Relaxed structures from a DFT study of the Si vacancy on Ca/Si-terminated CrB-type CaSi(001)

They can include metastable forms and reference structures, such as a clean host or a free molecule. Learned potentials proposed many of the starting structures, and made any amorphous part.

A slab (Ca30Si29), relaxed in r2SCAN with the first 20 atoms held:
59
Lattice="11.3591 5.3479 0 0 10.6957 0 0 0 25" pbc="T T F"
Ca 0 1.48 6.5
Si 0 4.614 6.5
Si 4.544 4.614 6.5
Si 9.087 4.614 6.5
Ca 2.272 6.828 6.5
Ca 6.815 6.828 6.5
Si 2.272 9.962 6.5
Si 6.815 9.962 6.5
Ca 4.544 12.176 6.5
Ca 9.087 12.176 6.5
Ca 2.272 3.868 8.45
Ca 6.815 3.868 8.45
Si 0 6.082 8.45
Si 4.544 6.082 8.45
Si 9.087 6.082 8.45
Ca 0 9.216 8.45
Ca 4.544 9.216 8.45
Ca 9.087 9.216 8.45
Si 2.272 11.43 8.45
Si 6.815 11.43 8.45
Ca 6.81 6.893 10.447
Ca 9.092 12.241 10.447
Ca 0.006 1.545 10.455
Si 0.001 4.722 10.477
Si 4.542 4.722 10.477
Si 9.092 4.72 10.469
Ca 2.272 6.891 10.454
Si 2.272 10.089 10.501
Si 6.811 10.068 10.469
Ca 4.538 12.24 10.455
Si 9.09 6.141 12.434
Si 6.812 11.489 12.434
Ca 2.272 3.962 12.48
Ca 6.811 3.968 12.453
Si 0 6.139 12.463
Si 4.543 6.139 12.463
Ca 0.022 9.319 12.488
Ca 4.521 9.319 12.488
Ca 9.091 9.316 12.453
Si 2.272 11.516 12.5
Si 9.066 4.782 14.423
Si 6.836 10.13 14.424
Si 0.011 4.783 14.466
Si 4.532 4.783 14.466
Ca 6.865 6.948 14.487
Ca 2.272 7.019 14.455
Ca 11.317 6.956 14.465
Si 2.272 10.154 14.544
Ca 4.585 12.304 14.465
Ca 9.038 12.295 14.487
Si 9.151 6.127 16.407
Si 4.606 6.189 16.388
Ca 4.673 9.282 16.4
Si 6.752 11.475 16.407
Si 11.296 11.537 16.389
Ca 11.229 14.629 16.4
Ca 6.841 4.063 16.559
Ca 9.061 9.412 16.559
Ca 2.272 4.468 16.668

A slab (Ca30Si29), relaxed in r2SCAN with the first 20 atoms held:
59
Lattice="11.3591 5.3479 0 0 10.6957 0 0 0 25" pbc="T T F"
Ca 0 1.48 6.5
Si 0 4.614 6.5
Si 4.544 4.614 6.5
Si 9.087 4.614 6.5
Ca 2.272 6.828 6.5
Ca 6.815 6.828 6.5
Si 2.272 9.962 6.5
Si 6.815 9.962 6.5
Ca 4.544 12.176 6.5
Ca 9.087 12.176 6.5
Ca 2.272 3.868 8.45
Ca 6.815 3.868 8.45
Si 0 6.082 8.45
Si 4.544 6.082 8.45
Si 9.087 6.082 8.45
Ca 0 9.216 8.45
Ca 4.544 9.216 8.45
Ca 9.087 9.216 8.45
Si 2.272 11.43 8.45
Si 6.815 11.43 8.45
Ca 0.004 1.556 10.445
Ca 2.273 6.88 10.447
Ca 6.818 6.893 10.441
Ca 4.54 12.246 10.443
Si 4.551 4.736 10.479
Si 9.095 4.719 10.47
Si 2.262 10.091 10.489
Si 6.813 10.056 10.469
Si 11.357 10.061 10.49
Ca 9.088 12.224 10.455
Ca 6.814 3.949 12.45
Si 9.09 6.13 12.434
Si 2.266 11.542 12.445
Ca 2.316 3.962 12.508
Si 0.005 6.128 12.479
Si 4.576 6.141 12.47
Ca 0.012 9.325 12.486
Ca 4.508 9.32 12.458
Ca 9.088 9.317 12.494
Si 6.806 11.439 12.458
Ca 2.275 7.08 14.305
Si 9.086 4.765 14.416
Ca 4.569 12.309 14.424
Si 4.623 4.723 14.459
Si 0.041 4.76 14.521
Ca 6.857 6.915 14.451
Ca 11.298 6.96 14.471
Si 6.749 10.056 14.453
Si 2.242 10.201 14.463
Ca 9.023 12.264 14.504
Si 0.01 6.424 16.327
Ca 6.957 3.908 16.398
Si 9.054 6.155 16.399
Si 6.676 11.411 16.435
Ca 2.43 4.558 16.471
Ca 4.276 9.442 16.522
Ca 8.983 9.363 16.525
Ca 11.327 14.775 16.52
Si 1.953 7.307 17.265

A slab (Ca48Si47), relaxed in r2SCAN with the first 32 atoms held:
95
Lattice="9.0873 -10.6957 0 9.0873 10.6957 0 0 0 25" pbc="T T F"
Ca 9.087 -9.216 6.5
Si 9.087 -6.082 6.5
Ca 6.815 -3.868 6.5
Ca 11.359 -3.868 6.5
Si 2.272 -0.734 6.5
Si 6.815 -0.734 6.5
Si 11.359 -0.734 6.5
Si 15.903 -0.734 6.5
Ca 4.544 1.48 6.5
Ca 9.087 1.48 6.5
Ca 13.631 1.48 6.5
Si 4.544 4.614 6.5
Si 9.087 4.614 6.5
Si 13.631 4.614 6.5
Ca 6.815 6.828 6.5
Ca 11.359 6.828 6.5
Ca 6.815 -6.828 8.45
Ca 11.359 -6.828 8.45
Si 4.544 -4.614 8.45
Si 9.087 -4.614 8.45
Si 13.631 -4.614 8.45
Ca 4.544 -1.48 8.45
Ca 9.087 -1.48 8.45
Ca 13.631 -1.48 8.45
Si 2.272 0.734 8.45
Si 6.815 0.734 8.45
Si 11.359 0.734 8.45
Si 15.903 0.734 8.45
Ca 6.815 3.868 8.45
Ca 11.359 3.868 8.45
Si 9.087 6.082 8.45
Ca 9.087 9.216 8.45
Ca 9.092 -9.151 10.459
Si 9.091 -5.975 10.477
Ca 6.816 -3.803 10.457
Ca 11.359 -3.805 10.453
Si 2.272 -0.603 10.504
Si 6.812 -0.623 10.475
Si 11.359 -0.621 10.476
Si 15.906 -0.623 10.475
Ca 4.539 1.545 10.459
Ca 9.091 1.553 10.45
Ca 13.627 1.553 10.45
Si 4.54 4.721 10.477
Si 9.086 4.727 10.471
Si 13.632 4.727 10.471
Ca 6.814 6.893 10.457
Ca 11.359 6.893 10.459
Si 4.547 -4.544 12.447
Si 6.813 0.8 12.442
Si 11.359 0.818 12.446
Si 15.905 0.8 12.441
Si 9.084 6.152 12.447
Ca 6.815 -6.73 12.462
Ca 11.359 -6.734 12.488
Si 9.099 -4.562 12.461
Si 13.619 -4.562 12.461
Ca 4.519 -1.379 12.495
Ca 9.097 -1.374 12.464
Ca 13.621 -1.374 12.464
Si 2.272 0.811 12.511
Ca 6.816 3.965 12.462
Ca 11.359 3.964 12.466
Ca 9.112 9.317 12.495
Si 6.842 -0.56 14.428
Si 15.876 -0.56 14.429
Si 11.359 -0.521 14.446
Si 9.084 4.784 14.437
Si 13.634 4.785 14.437
Ca 9.048 -9.092 14.479
Si 9.107 -5.908 14.481
Ca 6.831 -3.746 14.468
Ca 11.359 -3.673 14.473
Ca 4.582 1.604 14.479
Ca 9.069 1.623 14.528
Ca 13.65 1.623 14.528
Si 4.524 4.787 14.481
Ca 6.8 6.95 14.468
Ca 11.359 6.964 14.5
Si 2.272 -0.557 14.556
Si 4.556 -4.584 16.392
Si 9.039 -4.489 16.402
Si 13.679 -4.488 16.402
Ca 4.682 -1.441 16.407
Si 6.754 0.778 16.414
Si 11.359 0.786 16.413
Si 15.964 0.778 16.414
Si 9.075 6.112 16.392
Ca 8.948 9.254 16.408
Ca 6.823 -6.645 16.569
Ca 9.073 -1.273 16.576
Ca 13.645 -1.273 16.576
Ca 11.359 4.044 16.567
Ca 6.808 4.051 16.569
Ca 11.359 -6.225 16.691

A slab (Ca48Si47), relaxed in r2SCAN with the first 32 atoms held:
95
Lattice="9.0873 -10.6957 0 9.0873 10.6957 0 0 0 25" pbc="T T F"
Ca 9.087 -9.216 6.5
Si 9.087 -6.082 6.5
Ca 6.815 -3.868 6.5
Ca 11.359 -3.868 6.5
Si 2.272 -0.734 6.5
Si 6.815 -0.734 6.5
Si 11.359 -0.734 6.5
Si 15.903 -0.734 6.5
Ca 4.544 1.48 6.5
Ca 9.087 1.48 6.5
Ca 13.631 1.48 6.5
Si 4.544 4.614 6.5
Si 9.087 4.614 6.5
Si 13.631 4.614 6.5
Ca 6.815 6.828 6.5
Ca 11.359 6.828 6.5
Ca 6.815 -6.828 8.45
Ca 11.359 -6.828 8.45
Si 4.544 -4.614 8.45
Si 9.087 -4.614 8.45
Si 13.631 -4.614 8.45
Ca 4.544 -1.48 8.45
Ca 9.087 -1.48 8.45
Ca 13.631 -1.48 8.45
Si 2.272 0.734 8.45
Si 6.815 0.734 8.45
Si 11.359 0.734 8.45
Si 15.903 0.734 8.45
Ca 6.815 3.868 8.45
Ca 11.359 3.868 8.45
Si 9.087 6.082 8.45
Ca 9.087 9.216 8.45
Ca 9.087 -9.146 10.448
Ca 11.355 -3.794 10.44
Ca 4.544 1.546 10.443
Ca 6.808 6.893 10.448
Si 9.087 -5.971 10.48
Ca 6.818 -3.807 10.452
Si 2.273 -0.605 10.485
Si 6.814 -0.635 10.469
Si 11.368 -0.625 10.479
Si 15.909 -0.622 10.48
Ca 9.094 1.546 10.457
Ca 13.633 1.548 10.469
Si 4.534 4.724 10.472
Si 9.077 4.732 10.474
Si 13.632 4.711 10.485
Ca 11.351 6.878 10.452
Si 6.809 0.783 12.435
Ca 6.819 -6.724 12.488
Ca 11.351 -6.726 12.465
Si 4.543 -4.558 12.461
Si 9.098 -4.556 12.463
Si 13.608 -4.564 12.45
Ca 4.527 -1.384 12.476
Ca 9.1 -1.37 12.47
Ca 13.638 -1.372 12.479
Si 2.27 0.83 12.451
Si 11.374 0.808 12.454
Si 15.929 0.772 12.475
Ca 6.814 3.948 12.457
Ca 11.315 3.944 12.502
Si 9.05 6.139 12.46
Ca 9.114 9.312 12.467
Ca 11.331 6.979 14.34
Ca 9.083 -9.085 14.444
Si 6.836 -0.57 14.43
Ca 4.555 1.584 14.423
Si 9.02 4.733 14.449
Ca 6.776 6.933 14.428
Si 9.124 -5.889 14.474
Ca 6.842 -3.711 14.483
Ca 11.376 -3.666 14.494
Si 15.957 -0.616 14.472
Si 2.288 -0.537 14.469
Si 11.379 -0.517 14.463
Ca 9.072 1.62 14.509
Si 13.634 4.73 14.452
Si 4.487 4.776 14.452
Ca 13.708 1.591 14.565
Si 4.51 -4.401 16.335
Si 9.041 -4.485 16.41
Si 13.739 -4.501 16.402
Si 16.088 0.739 16.447
Si 6.73 0.793 16.387
Si 11.385 0.809 16.421
Ca 6.687 3.923 16.387
Ca 11.319 4.125 16.421
Ca 6.885 -6.653 16.522
Ca 4.53 -1.35 16.517
Ca 9.328 9.406 16.519
Ca 13.692 -1.281 16.592
Ca 9.07 -1.247 16.577
Ca 11.38 -6.202 16.696
Si 11.656 7.127 17.267
